Relaxed point defects in ZnGaON (Pmc21)

Each is one defect in a periodic cell, named by the atoms that it adds and removes. Nearby atoms may have rearranged, and its site needn't be the most stable one. Unless it was free, the lattice is the bulk crystal's, which may come from another functional.

O in place of one Ga atom (Ga15N16O17Zn16, charge -1), loosely relaxed in r2SCAN:
64
Lattice="-6.406 5.5924 5.1996 -6.406 5.5924 -5.1996 -6.406 -5.5924 5.1996" pbc="T T T"
O -4.804 3.604 -3.34
O -8.007 3.652 -3.343
Zn -6.369 4.684 -2.61
Zn -9.581 4.775 -2.607
O -11.21 2.028 -0.864
O -11.21 7.516 -0.753
O -8.043 1.945 -0.697
O -4.803 1.929 -0.717
N -9.583 4.622 -0.661
N -6.407 4.554 -0.64
Zn -12.681 0.895 -0.101
Zn -9.739 0.895 -0.1
Ga -4.804 3.746 -0.067
Ga -11.21 3.812 -0.089
Ga -8.026 3.767 -0.069
Ga -11.21 9.318 -0.066
Zn -6.436 0.864 0.009
Zn -3.172 0.864 0.01
Zn -9.575 6.467 0.006
O -11.209 3.922 1.743
O -8.008 -1.94 1.856
O -4.804 -1.814 1.911
N -12.489 0.941 1.905
N -9.931 0.941 1.906
O -14.363 3.635 1.858
O -8.058 3.635 1.859
O -4.803 3.637 1.866
N -6.509 1.068 1.977
N -3.098 1.068 1.978
N -12.827 6.649 1.973
N -9.592 6.649 1.973
O -11.21 1.41 2.539
Ga -14.214 1.847 2.516
Ga -8.205 1.846 2.516
Ga -4.804 1.824 2.516
Ga -11.21 7.403 2.539
Zn -9.645 -0.909 2.59
Zn -6.433 -0.817 2.59
Zn -15.985 4.697 2.622
Zn -12.745 4.741 2.572
Zn -9.675 4.741 2.574
Zn -6.433 4.696 2.622
Ga -14.421 7.434 2.561
O -14.349 1.947 4.434
O -8.072 1.947 4.435
O -7.972 -3.648 4.501
N -6.429 -0.97 4.537
N -9.606 -1.04 4.561
N -16.014 4.559 4.595
N -12.806 4.606 4.555
N -9.614 4.604 4.557
N -6.406 4.56 4.593
Ga -7.985 -1.826 5.129
O -11.209 1.935 5.147
Ga -14.386 3.758 5.117
Ga -11.211 3.766 5.13
Ga -8.032 3.758 5.118
Zn -12.803 0.822 5.225
Zn -9.616 0.82 5.227
Zn -6.439 0.876 5.205
N -12.85 0.965 7.225
N -9.57 0.966 7.227
Ga -11.211 1.88 7.516
Ga -14.404 1.841 7.758

O in place of one Ga atom (Ga15N16O17Zn16, charge -3), loosely relaxed in r2SCAN:
64
Lattice="-6.406 5.5924 5.1996 -6.406 5.5924 -5.1996 -6.406 -5.5924 5.1996" pbc="T T T"
N -7.286 6.1 -3.572
O -4.741 3.615 -3.296
Zn -9.504 4.812 -2.647
Zn -6.049 5.134 -2.514
O -11.145 2 -0.764
O -7.966 1.982 -0.747
O -4.812 1.964 -0.719
N -9.559 4.624 -0.671
O -11.251 7.539 -0.675
N -6.335 4.633 -0.628
Zn -9.541 0.855 -0.103
Ga -7.959 3.812 -0.13
Ga -4.773 3.764 -0.059
Zn -6.397 0.886 0.04
Ga -11.158 3.807 -0.038
Zn -9.612 6.465 0.004
Ga -11.175 9.351 -0.012
Zn -3.076 0.881 0.11
Zn -12.538 0.892 0.176
O -7.942 -1.975 1.841
O -8.016 3.696 1.824
O -11.166 3.838 1.801
O -4.808 -1.89 1.895
N -9.568 0.827 1.855
O -11.043 0.881 1.907
O -14.413 3.635 1.877
O -4.863 3.683 1.868
O -14.567 9.096 1.862
N -6.599 1.06 2.005
N -3.487 1.097 2.027
N -12.82 6.579 1.997
N -9.606 6.638 1.969
Ga -14.591 1.809 2.513
Ga -14.43 7.386 2.522
Zn -9.504 -0.951 2.639
Zn -6.39 -0.823 2.598
Ga -8.202 1.922 2.58
Ga -5.023 1.899 2.593
Zn -12.728 4.666 2.601
Zn -9.645 4.745 2.61
Zn -6.438 4.771 2.624
Ga -11.224 7.414 2.555
O -8.028 -3.576 4.435
O -14.409 1.955 4.45
O -8.019 2.026 4.499
N -9.572 -0.994 4.606
N -6.382 -0.982 4.563
N -15.978 4.535 4.564
N -12.772 4.616 4.591
N -9.564 4.644 4.584
N -6.314 4.585 4.555
O -11.183 1.962 4.754
Ga -7.961 -1.828 5.144
Ga -14.359 3.756 5.118
Ga -11.153 3.758 5.125
Zn -12.759 0.923 5.201
Zn -9.623 0.907 5.207
Zn -6.46 0.88 5.225
Ga -7.937 3.913 5.249
N -9.63 0.942 7.222
N -12.819 1.028 7.192
Ga -11.206 1.878 7.695
Zn -9.632 -0.916 7.802
Ga -14.41 1.83 7.755

O in place of one Ga atom (Ga15N16O17Zn16, charge -2, atomic moments summing to 0.8 μB), loosely relaxed in r2SCAN:
64
Lattice="-6.406 5.5924 5.1996 -6.406 5.5924 -5.1996 -6.406 -5.5924 5.1996" pbc="T T T"
O -8.029 3.635 -3.337
O -4.791 3.644 -3.33
Zn -9.568 4.773 -2.615
Zn -6.276 4.882 -2.572
O -11.214 1.986 -0.838
O -8.038 1.951 -0.719
O -4.819 1.951 -0.735
N -9.597 4.606 -0.659
O -11.23 7.533 -0.73
N -6.4 4.572 -0.631
Ga -11.214 3.77 -0.073
Ga -8.018 3.773 -0.094
Ga -4.799 3.763 -0.07
Ga -11.221 9.344 -0.059
Zn -9.72 0.901 -0.043
Zn -6.432 0.874 -0.015
Zn -3.198 0.869 0.009
Zn -9.611 6.454 0.004
N -12.932 0.972 1.821
O -8.021 3.669 1.843
O -11.204 3.855 1.762
O -4.803 -1.816 1.919
O -14.437 3.676 1.87
O -4.814 3.656 1.861
N -9.542 0.872 1.957
N -6.433 1.049 1.953
N -3.234 1.06 1.971
N -12.832 6.626 1.98
N -9.626 6.635 1.97
Ga -14.391 1.847 2.495
Ga -8.025 1.883 2.519
Ga -4.828 1.851 2.534
Ga -14.435 7.435 2.532
Ga -11.233 7.427 2.53
Zn -9.542 -0.99 2.592
Zn -6.414 -0.822 2.6
Zn -16.016 4.741 2.616
Zn -12.753 4.697 2.558
Zn -9.681 4.716 2.575
Zn -6.422 4.714 2.609
O -10.663 1.147 2.75
O -14.43 1.958 4.443
O -8.04 1.964 4.441
O -8.042 -3.623 4.455
N -12.814 4.612 4.546
N -9.598 -1.04 4.561
N -6.428 -0.986 4.551
N -16.026 4.578 4.59
N -9.613 4.602 4.56
N -6.406 4.552 4.561
Zn -6.363 -4.702 5.124
Ga -7.996 -1.829 5.149
Zn -9.67 0.857 5.125
Ga -14.398 3.764 5.1
Ga -11.219 3.781 5.136
Zn -12.857 0.853 5.204
Zn -6.446 0.866 5.217
O -11.27 1.959 5.177
Ga -8.019 3.776 5.15
O -14.348 3.603 7.024
N -12.86 0.967 7.219
N -9.584 0.98 7.17
Ga -11.219 1.878 7.506
Ga -14.424 1.816 7.741

N in place of one Zn atom (Ga16N17O16Zn15, charge +1), loosely relaxed in r2SCAN:
64
Lattice="-6.406 5.5924 5.1996 -6.406 5.5924 -5.1996 -6.406 -5.5924 5.1996" pbc="T T T"
O -8.053 3.607 -3.277
O -4.76 3.608 -3.278
Zn -6.406 4.526 -2.526
O -10.965 2.043 -0.791
O -7.971 1.958 -0.71
O -4.84 1.958 -0.711
O -11.259 7.619 -0.727
N -9.597 4.628 -0.597
N -6.406 4.587 -0.599
Ga -11.208 3.755 -0.113
Zn -9.592 0.867 -0.033
Zn -6.406 0.856 0.01
Zn -3.22 0.866 -0.034
Ga -8.013 3.768 -0.039
Ga -4.799 3.768 -0.04
Zn -12.812 6.437 0.005
Zn -9.594 6.491 -0.016
Ga -11.119 9.345 0.043
N -12.811 0.516 0.282
N -12.813 0.632 1.622
O -14.371 3.595 1.836
O -11.252 3.595 1.835
O -7.963 3.672 1.924
O -4.85 3.673 1.924
N -9.609 6.593 1.943
N -9.582 0.973 1.956
N -6.406 1.001 1.981
N -3.23 0.973 1.956
N -12.812 6.605 1.971
Ga -14.457 1.817 2.431
Ga -11.167 1.817 2.431
Ga -7.992 1.846 2.537
Ga -4.821 1.847 2.537
Zn -9.559 -0.887 2.637
Zn -6.406 -0.888 2.566
Zn -3.253 -0.887 2.636
Zn -12.811 4.733 2.583
Zn -9.609 4.729 2.57
Ga -14.425 7.378 2.57
Ga -11.198 7.379 2.569
Zn -6.406 4.816 2.692
O -14.347 1.919 4.342
O -11.277 1.918 4.341
O -8.251 -3.55 4.411
N -6.405 -1.007 4.54
O -7.96 2.026 4.473
N -16.003 4.571 4.545
N -12.811 4.586 4.547
N -9.62 4.57 4.545
N -9.62 -0.966 4.603
N -6.406 4.853 4.926
Ga -8.008 -1.837 5.088
Ga -14.392 3.731 5.094
Ga -11.231 3.73 5.092
Zn -12.812 0.848 5.25
Zn -9.623 0.897 5.183
Ga -8.098 3.751 5.244
O -14.417 3.631 7.018
O -11.207 3.632 7.016
N -9.609 1 7.142
N -12.812 1.041 7.207
Zn -9.608 -0.864 7.77
Ga -14.43 1.842 7.774
Ga -11.194 1.842 7.773

N in place of one Zn atom (Ga16N17O16Zn15, charge +3), loosely relaxed in r2SCAN:
64
Lattice="-6.406 5.5924 5.1996 -6.406 5.5924 -5.1996 -6.406 -5.5924 5.1996" pbc="T T T"
O -7.993 3.658 -3.328
O -4.816 3.656 -3.327
Zn -6.405 4.363 -2.394
O -11.107 1.981 -0.745
O -7.982 1.968 -0.743
O -4.826 1.968 -0.743
O -11.261 7.603 -0.745
N -9.62 4.606 -0.623
N -6.404 4.607 -0.52
Zn -9.615 0.907 -0.053
Zn -3.192 0.908 -0.053
Ga -11.233 3.735 -0.125
Ga -8.056 3.749 -0.066
Ga -4.752 3.749 -0.066
Zn -6.404 0.876 -0.018
Zn -12.811 6.423 0.008
Zn -9.598 6.446 0.002
Ga -10.961 9.256 0.02
N -12.8 0.237 0.657
N -12.81 0.891 1.673
O -8.012 -1.943 1.834
O -4.797 -1.944 1.835
O -14.384 3.647 1.833
O -11.237 3.647 1.836
N -9.561 0.98 1.936
N -6.403 1.001 1.946
N -3.248 0.978 1.936
O -8.004 3.655 1.89
O -4.804 3.656 1.89
N -9.593 6.637 1.942
N -12.811 6.627 1.959
Zn -6.405 4.785 2.175
Ga -7.965 1.831 2.517
Ga -4.843 1.833 2.518
Ga -14.635 1.961 2.527
Ga -10.986 1.961 2.53
Ga -14.423 7.381 2.546
Ga -11.197 7.38 2.546
Zn -9.545 -0.867 2.624
Zn -6.404 -0.87 2.573
Zn -3.265 -0.867 2.626
Zn -12.81 4.756 2.578
Zn -9.614 4.779 2.555
O -14.386 1.958 4.381
O -11.234 1.96 4.383
O -8.112 -3.608 4.451
N -6.404 -0.994 4.535
O -7.955 2.012 4.453
N -15.97 4.612 4.524
N -12.81 4.609 4.536
N -9.648 4.613 4.524
N -9.595 -0.984 4.575
N -6.395 5.003 5.008
Ga -7.982 -1.855 5.073
Ga -14.368 3.776 5.128
Ga -11.251 3.778 5.13
Zn -12.811 0.934 5.187
Zn -9.618 0.855 5.203
Ga -8.254 3.662 5.221
N -9.621 1.045 7.143
N -12.809 1.072 7.162
Zn -9.599 -0.815 7.755
Ga -14.409 1.858 7.788
Ga -11.211 1.857 7.791

N in place of one Zn atom (Ga16N17O16Zn15, charge -1), loosely relaxed in r2SCAN:
64
Lattice="-6.406 5.5924 5.1996 -6.406 5.5924 -5.1996 -6.406 -5.5924 5.1996" pbc="T T T"
O -8.045 3.605 -3.275
O -4.746 3.625 -3.277
Zn -6.406 4.596 -2.527
O -11.001 2.043 -0.775
O -7.965 1.964 -0.71
O -4.838 1.973 -0.714
O -11.246 7.643 -0.737
N -9.588 4.627 -0.609
N -6.397 4.584 -0.587
Ga -11.2 3.762 -0.104
Zn -2.743 0.759 0.05
Zn -9.592 0.878 -0.039
Zn -6.344 0.874 0.007
Ga -8.001 3.777 -0.031
Ga -4.783 3.756 -0.049
Zn -12.785 6.472 0.006
Zn -9.612 6.508 -0.046
Ga -11.167 9.428 0.014
N -12.873 0.732 1.732
O -7.995 -1.919 1.787
O -4.806 -1.95 1.814
O -14.378 3.591 1.835
O -11.228 3.601 1.829
N -9.573 0.989 1.94
O -7.962 3.677 1.924
O -4.845 3.688 1.915
N -9.606 6.582 1.914
N -6.397 1.021 1.98
N -3.217 0.999 1.979
N -12.794 6.613 1.978
Ga -11.247 1.743 2.34
Ga -14.388 1.76 2.466
Ga -7.999 1.846 2.526
Ga -4.8 1.863 2.515
Zn -9.564 -0.864 2.643
Zn -6.399 -0.862 2.567
Zn -3.228 -0.872 2.616
Zn -12.795 4.723 2.558
Zn -9.609 4.729 2.591
Ga -14.412 7.392 2.568
Ga -11.169 7.399 2.593
Zn -6.401 4.844 2.81
O -8.407 -3.353 4.251
O -11.286 1.939 4.324
O -14.355 1.946 4.396
N -6.392 -0.981 4.547
O -7.981 1.952 4.462
N -15.992 4.591 4.534
N -12.794 4.607 4.53
N -9.639 -0.894 4.618
N -9.586 4.534 4.555
N -6.437 4.738 4.902
Ga -8.021 -1.773 5.093
Ga -11.212 3.748 5.068
Ga -14.385 3.771 5.07
Zn -12.788 0.852 5.236
Zn -9.661 0.956 5.184
Ga -8.024 3.719 5.213
N -6.871 -5.126 5.508
N -12.807 1.039 7.202
N -9.61 1.018 7.157
Ga -14.429 1.872 7.705
Zn -9.605 -0.865 7.757
Ga -11.201 1.855 7.785

N in place of one Zn atom (Ga16N17O16Zn15, charge +2, atomic moments summing to 0.8 μB), loosely relaxed in r2SCAN:
64
Lattice="-6.406 5.5924 5.1996 -6.406 5.5924 -5.1996 -6.406 -5.5924 5.1996" pbc="T T T"
O -4.811 3.639 -3.316
O -8.017 3.653 -3.287
Zn -6.412 4.422 -2.418
O -11.081 2.014 -0.763
O -7.989 1.965 -0.738
O -4.837 1.971 -0.746
O -11.261 7.621 -0.746
N -9.619 4.627 -0.622
N -6.406 4.609 -0.524
Zn -3.207 0.9 -0.056
Ga -11.231 3.759 -0.118
Ga -8.057 3.753 -0.072
Ga -4.756 3.757 -0.076
Zn -9.627 0.898 -0.029
Zn -6.412 0.87 -0.005
Zn -9.597 6.479 -0.012
Ga -11.052 9.321 -0.007
N -12.477 0.244 0.667
N -12.799 0.865 1.738
O -8.017 -1.953 1.823
O -4.809 -1.951 1.825
O -14.382 3.608 1.831
O -11.243 3.635 1.833
N -3.263 0.975 1.931
O -8.005 3.661 1.884
O -4.806 3.658 1.883
N -9.601 6.619 1.941
N -9.581 0.996 1.958
N -6.42 1.016 1.961
N -12.817 6.615 1.962
Zn -6.405 4.778 2.206
Ga -7.993 1.843 2.538
Ga -4.841 1.836 2.522
Ga -14.549 1.858 2.46
Ga -11.115 1.887 2.482
Ga -14.428 7.385 2.546
Ga -11.203 7.386 2.536
Zn -9.554 -0.866 2.613
Zn -6.416 -0.868 2.561
Zn -3.277 -0.87 2.621
Zn -12.816 4.741 2.577
Zn -9.633 4.754 2.562
O -8.128 -3.598 4.449
O -14.378 1.946 4.351
O -11.247 1.954 4.374
N -6.41 -0.981 4.531
O -7.948 2.063 4.471
N -15.983 4.608 4.533
N -12.813 4.602 4.54
N -9.641 4.607 4.532
N -9.597 -0.967 4.575
Ga -7.988 -1.848 5.078
Ga -14.384 3.76 5.103
Ga -11.24 3.766 5.11
N -6.408 4.911 5.096
Zn -12.813 0.933 5.192
Zn -9.611 0.894 5.182
Zn -6.412 0.855 5.201
Ga -8.153 3.775 5.23
N -9.62 1.026 7.138
N -12.816 1.064 7.173
Zn -9.583 -0.837 7.763
Ga -14.423 1.851 7.787
Ga -11.207 1.852 7.78

N in place of one Ga atom (Ga15N17O16Zn16, charge +2), loosely relaxed in r2SCAN:
64
Lattice="-6.406 5.5924 5.1996 -6.406 5.5924 -5.1996 -6.406 -5.5924 5.1996" pbc="T T T"
O -4.805 3.649 -3.324
O -8.013 3.659 -3.333
Zn -6.421 4.461 -2.519
O -11.21 1.991 -0.748
O -8.013 1.97 -0.701
O -4.802 1.971 -0.71
O -11.208 7.538 -0.743
N -9.604 4.607 -0.647
N -6.412 4.605 -0.605
Zn -9.623 0.888 -0.355
Ga -8.031 3.793 -0.061
Ga -11.21 9.323 -0.064
Zn -6.397 0.863 -0.013
Zn -3.208 0.862 -0.012
Ga -11.21 3.818 -0.02
Ga -4.804 3.774 -0.041
Zn -12.806 6.446 0.024
Zn -9.608 6.447 0.023
O -11.211 3.775 1.819
O -8.002 -1.931 1.865
O -4.801 -1.89 1.866
O -4.802 3.644 1.884
O -14.38 3.656 1.868
O -8.038 3.651 1.873
N -6.436 1.017 1.961
N -3.155 1.019 1.962
N -12.418 1.073 2.023
N -10.055 1.081 2.027
N -12.813 6.636 1.979
N -9.604 6.633 1.979
N -11.235 1.171 2.087
Ga -4.795 1.831 2.537
Ga -14.406 7.423 2.533
Zn -6.384 -0.861 2.6
Zn -3.221 -0.858 2.603
Ga -14.52 1.974 2.621
Ga -7.866 1.979 2.632
Zn -16.013 4.725 2.609
Zn -12.719 4.732 2.598
Zn -9.701 4.73 2.599
Zn -6.402 4.728 2.608
Ga -11.208 7.389 2.56
Zn -9.594 -1.132 2.68
O -8.001 -3.621 4.496
N -6.407 -0.983 4.549
O -14.382 1.96 4.47
O -8.037 1.959 4.473
N -9.602 -0.987 4.595
N -16.013 4.569 4.616
N -12.801 4.609 4.569
N -9.617 4.607 4.57
N -6.406 4.567 4.613
O -11.212 1.917 4.702
Zn -6.393 -4.706 4.843
Ga -7.98 -1.797 5.136
Ga -11.211 3.715 5.083
Ga -14.372 3.789 5.136
Ga -8.045 3.79 5.14
Zn -12.76 0.888 5.236
Zn -9.664 0.888 5.236
N -12.818 1.008 7.239
N -9.603 1.008 7.24
Ga -14.419 1.833 7.731
Ga -11.211 1.902 7.659

N in place of one Ga atom (Ga15N17O16Zn16, charge -2), loosely relaxed in r2SCAN:
64
Lattice="-6.406 5.5924 5.1996 -6.406 5.5924 -5.1996 -6.406 -5.5924 5.1996" pbc="T T T"
O -7.991 3.667 -3.34
Zn -6.351 4.698 -2.611
Zn -9.578 4.768 -2.624
O -11.207 2.006 -0.796
O -8.045 1.931 -0.688
O -4.804 1.922 -0.734
N -9.579 4.607 -0.68
O -11.211 7.502 -0.741
N -6.406 4.554 -0.639
Zn -9.703 0.859 -0.088
Ga -4.804 3.735 -0.058
Ga -11.208 3.83 -0.092
Ga -8.025 3.76 -0.068
Ga -11.211 9.305 -0.079
Zn -6.419 0.859 0.014
Zn -3.191 0.857 0.015
Zn -9.571 6.451 0.007
O -11.209 4.077 1.714
O -11.212 9.19 1.85
O -8.025 -1.924 1.863
O -4.803 -1.86 1.9
N -12.371 1.013 1.939
N -10.043 1.01 1.949
O -14.357 3.617 1.865
O -8.064 3.62 1.864
O -4.804 3.634 1.878
N -6.509 1.062 1.978
N -3.101 1.061 1.979
N -12.842 6.651 1.973
N -9.58 6.655 1.973
N -11.209 1.608 2.32
Ga -14.21 1.816 2.539
Ga -8.212 1.821 2.537
Ga -4.805 1.812 2.521
Ga -11.212 7.389 2.527
Zn -9.665 -0.9 2.59
Zn -6.435 -0.823 2.576
Zn -15.986 4.688 2.608
Zn -12.775 4.747 2.592
Zn -6.435 4.688 2.604
Zn -9.647 4.753 2.593
Ga -14.423 7.448 2.563
O -7.968 -3.664 4.513
N -6.432 -0.987 4.519
O -14.358 1.942 4.459
O -8.063 1.941 4.458
N -9.605 -1.042 4.563
N -16.014 4.549 4.584
N -6.406 4.549 4.58
N -12.801 4.591 4.568
N -9.618 4.59 4.568
O -11.209 1.893 5.007
Zn -6.308 -4.733 5.104
Ga -7.985 -1.835 5.134
Ga -11.21 3.715 5.111
Ga -14.388 3.752 5.124
Ga -8.029 3.751 5.122
Zn -12.803 0.824 5.243
Zn -9.617 0.821 5.243
Zn -6.445 0.858 5.206
N -12.838 0.98 7.24
N -9.582 0.979 7.24
Ga -11.21 1.872 7.618
Ga -14.403 1.856 7.762

N in place of one Ga atom (Ga15N17O16Zn16, charge +1, atomic moments summing to 0.8 μB), loosely relaxed in r2SCAN:
64
Lattice="-6.406 5.5924 5.1996 -6.406 5.5924 -5.1996 -6.406 -5.5924 5.1996" pbc="T T T"
O -4.803 3.629 -3.344
O -7.999 3.667 -3.333
Zn -6.382 4.578 -2.587
O -11.209 1.991 -0.75
O -11.209 7.523 -0.754
O -8.049 1.946 -0.683
O -4.804 1.957 -0.713
N -9.601 4.611 -0.656
N -6.412 4.587 -0.641
Zn -9.674 0.863 -0.178
Ga -8.029 3.781 -0.073
Ga -4.803 3.768 -0.062
Ga -11.211 9.308 -0.08
Zn -6.411 0.858 0.003
Zn -3.197 0.858 0.004
Ga -11.212 3.822 -0.048
Zn -9.594 6.458 0.012
O -11.209 3.806 1.8
O -8.016 -1.927 1.865
O -4.804 -1.899 1.875
O -14.367 3.645 1.859
O -8.054 3.646 1.859
O -4.804 3.648 1.866
N -12.381 1.045 1.98
N -10.038 1.047 1.98
N -6.493 1.045 1.974
N -3.116 1.045 1.976
N -12.824 6.642 1.978
N -9.596 6.641 1.979
N -11.209 1.427 2.285
Ga -4.805 1.832 2.52
Zn -9.63 -1.016 2.613
Zn -6.4 -0.842 2.589
Zn -3.21 -0.841 2.591
Ga -14.337 1.907 2.575
Ga -8.081 1.908 2.576
Zn -15.995 4.714 2.611
Zn -12.732 4.741 2.593
Zn -9.688 4.74 2.595
Zn -6.423 4.715 2.611
Ga -14.417 7.433 2.556
Ga -11.21 7.395 2.552
O -7.966 -3.646 4.516
N -6.413 -0.979 4.541
O -14.365 1.946 4.46
O -8.056 1.948 4.461
N -9.599 -1.006 4.559
N -16.011 4.556 4.603
N -12.8 4.6 4.568
N -9.62 4.599 4.57
N -6.409 4.558 4.603
O -11.209 1.899 4.729
Zn -6.34 -4.728 5.022
Ga -7.982 -1.811 5.126
Ga -11.211 3.708 5.094
Ga -14.374 3.764 5.127
Ga -8.044 3.766 5.129
Zn -12.769 0.86 5.239
Zn -9.65 0.859 5.24
Zn -6.42 0.867 5.21
N -12.821 1 7.228
N -9.599 1.001 7.229
Ga -11.211 1.879 7.678
Ga -14.408 1.839 7.755

N in place of one Ga atom (Ga15N17O16Zn16, charge -1, atomic moments summing to 0.7 μB), loosely relaxed in r2SCAN:
64
Lattice="-6.406 5.5924 5.1996 -6.406 5.5924 -5.1996 -6.406 -5.5924 5.1996" pbc="T T T"
O -4.804 3.606 -3.343
O -7.999 3.658 -3.343
Zn -6.361 4.695 -2.624
Zn -9.579 4.779 -2.611
O -11.21 2.025 -0.867
O -11.21 7.51 -0.757
O -8.043 1.94 -0.69
O -4.804 1.929 -0.717
N -9.581 4.622 -0.666
N -6.409 4.556 -0.652
Zn -12.677 0.882 -0.103
Zn -9.744 0.882 -0.101
Ga -4.804 3.748 -0.074
Ga -11.209 3.809 -0.104
Ga -8.027 3.764 -0.073
Ga -11.211 9.309 -0.072
Zn -6.435 0.858 0.009
Zn -3.173 0.858 0.01
Zn -9.574 6.465 0.004
O -11.209 3.927 1.729
O -8.015 -1.934 1.855
O -4.804 -1.801 1.917
N -12.417 0.998 1.922
N -10.002 0.997 1.924
O -14.358 3.63 1.854
O -8.062 3.628 1.855
O -4.804 3.635 1.859
N -6.517 1.071 1.975
N -3.089 1.072 1.976
N -9.593 6.65 1.972
N -12.825 6.65 1.973
N -11.21 1.461 2.512
Ga -14.197 1.841 2.513
Ga -8.223 1.839 2.513
Ga -4.804 1.819 2.51
Ga -11.209 7.402 2.54
Zn -9.653 -0.899 2.576
Zn -6.435 -0.814 2.589
Zn -15.982 4.686 2.622
Zn -12.743 4.739 2.569
Zn -9.676 4.739 2.569
Zn -6.438 4.684 2.622
Ga -14.418 7.435 2.566
O -14.343 1.941 4.433
O -8.078 1.94 4.433
O -7.971 -3.652 4.509
N -9.605 -1.036 4.549
N -6.431 -0.97 4.534
N -16.014 4.549 4.594
N -6.407 4.548 4.593
N -12.803 4.597 4.552
N -9.615 4.597 4.553
Ga -7.985 -1.828 5.125
Ga -14.385 3.753 5.115
Ga -11.209 3.759 5.134
Ga -8.034 3.751 5.116
Zn -12.815 0.815 5.241
Zn -9.604 0.816 5.242
Zn -6.439 0.873 5.204
O -11.21 1.926 5.247
N -12.862 0.956 7.241
N -9.561 0.958 7.242
Ga -11.212 1.877 7.496
Ga -14.408 1.844 7.765

Zn in place of one O atom (Ga16N16O15Zn17, charge +2), loosely relaxed in r2SCAN:
64
Lattice="-6.406 5.5924 5.1996 -6.406 5.5924 -5.1996 -6.406 -5.5924 5.1996" pbc="T T T"
O -8 3.669 -3.328
O -4.803 3.671 -3.309
Zn -6.422 4.743 -2.67
O -11.21 1.978 -0.718
O -7.927 1.991 -0.686
O -4.804 1.962 -0.732
N -9.583 4.613 -0.669
O -11.211 7.573 -0.733
N -6.343 4.694 -0.633
Ga -11.211 3.821 -0.157
Ga -7.998 3.792 -0.074
Zn -6.353 0.797 0.009
Zn -3.253 0.799 0.01
Zn -9.572 0.897 -0.048
Ga -4.804 3.706 -0.005
Zn -12.74 6.467 0.002
Zn -9.684 6.466 0.002
Ga -11.21 9.375 -0.047
O -4.805 -1.963 1.84
O -14.438 3.682 1.849
O -7.985 3.683 1.846
O -11.21 3.764 1.777
O -8.017 -1.923 1.873
N -9.601 1.056 1.948
O -4.804 3.665 1.893
N -6.398 1.026 1.958
N -3.208 1.027 1.959
N -12.815 1.055 1.951
N -12.812 6.631 1.97
N -9.607 6.631 1.971
Ga -11.208 1.975 2.237
Zn -9.593 -0.845 2.532
Ga -4.804 1.837 2.539
Ga -14.434 1.867 2.507
Ga -7.983 1.869 2.505
Ga -11.211 7.445 2.532
Zn -6.397 -0.849 2.557
Zn -3.212 -0.848 2.557
Zn -12.831 4.766 2.595
Zn -9.59 4.767 2.597
Ga -14.362 7.485 2.606
Zn -16.018 4.724 2.658
Zn -6.403 4.721 2.659
Zn -11.219 0.69 4.291
O -14.486 1.965 4.449
O -7.935 1.968 4.448
O -8.087 -3.599 4.516
N -6.432 -0.978 4.53
N -12.792 4.513 4.55
N -9.672 -0.898 4.567
N -9.63 4.515 4.551
N -16.013 4.604 4.613
N -6.406 4.604 4.615
Ga -8.017 -1.797 5.128
Ga -11.211 3.609 5.084
Ga -14.42 3.771 5.136
Ga -8 3.773 5.134
Zn -6.442 -4.694 5.153
Zn -9.176 0.853 5.445
Zn -13.258 0.842 5.455
N -12.852 1.031 7.306
N -9.569 1.033 7.303
Ga -11.211 1.855 7.746
Ga -14.463 1.893 7.807

Zn in place of one O atom (Ga16N16O15Zn17, charge +4), loosely relaxed in r2SCAN:
64
Lattice="-6.406 5.5924 5.1996 -6.406 5.5924 -5.1996 -6.406 -5.5924 5.1996" pbc="T T T"
O -8.084 3.633 -3.339
O -4.804 3.665 -3.312
Zn -6.524 4.589 -2.734
Zn -9.583 4.805 -2.594
O -4.805 1.95 -0.709
O -7.997 1.992 -0.681
N -6.328 4.649 -0.675
O -11.21 7.559 -0.725
O -11.209 2.015 -0.559
N -9.549 4.675 -0.648
Ga -11.209 3.973 -0.206
Ga -8.01 3.793 -0.052
Ga -11.211 9.35 -0.051
Zn -9.511 0.836 -0.022
Zn -6.408 0.889 0.009
Zn -3.202 0.887 0.01
Ga -4.803 3.688 0.022
Zn -12.784 6.521 0.035
Zn -9.636 6.523 0.033
Ga -11.213 2.037 1.745
O -11.21 3.842 1.743
O -7.932 -1.961 1.86
O -4.806 -1.912 1.943
O -14.41 3.668 1.869
O -8.014 3.668 1.867
O -4.805 3.665 1.911
N -6.428 1.057 1.964
N -3.184 1.058 1.965
N -12.825 6.652 2
N -9.597 6.653 1.999
N -12.735 1.007 2.095
N -9.69 1.008 2.1
Zn -9.49 -1.003 2.467
Zn -6.433 -0.787 2.607
Ga -4.806 1.836 2.551
Ga -14.407 1.869 2.563
Ga -8.016 1.87 2.564
Zn -12.826 4.783 2.596
Zn -9.596 4.784 2.598
Ga -14.408 7.449 2.595
Ga -11.212 7.437 2.557
Zn -16.021 4.709 2.668
Zn -6.402 4.709 2.667
Zn -11.208 0.329 3.601
O -8.019 -3.601 4.519
N -9.682 -0.946 4.527
O -14.382 1.945 4.488
O -8.038 1.945 4.489
N -6.463 -0.918 4.552
N -15.995 4.575 4.637
N -12.804 4.574 4.558
N -9.615 4.573 4.559
N -6.426 4.574 4.635
Ga -8.002 -1.8 5.149
Ga -14.385 3.74 5.136
Ga -8.033 3.739 5.137
Zn -6.507 -4.758 5.178
Ga -11.211 4.056 5.293
Zn -13.101 0.767 5.418
Zn -9.316 0.765 5.418
N -12.804 1.017 7.284
N -9.617 1.018 7.284
Ga -14.418 1.856 7.794
Ga -11.211 1.868 7.807
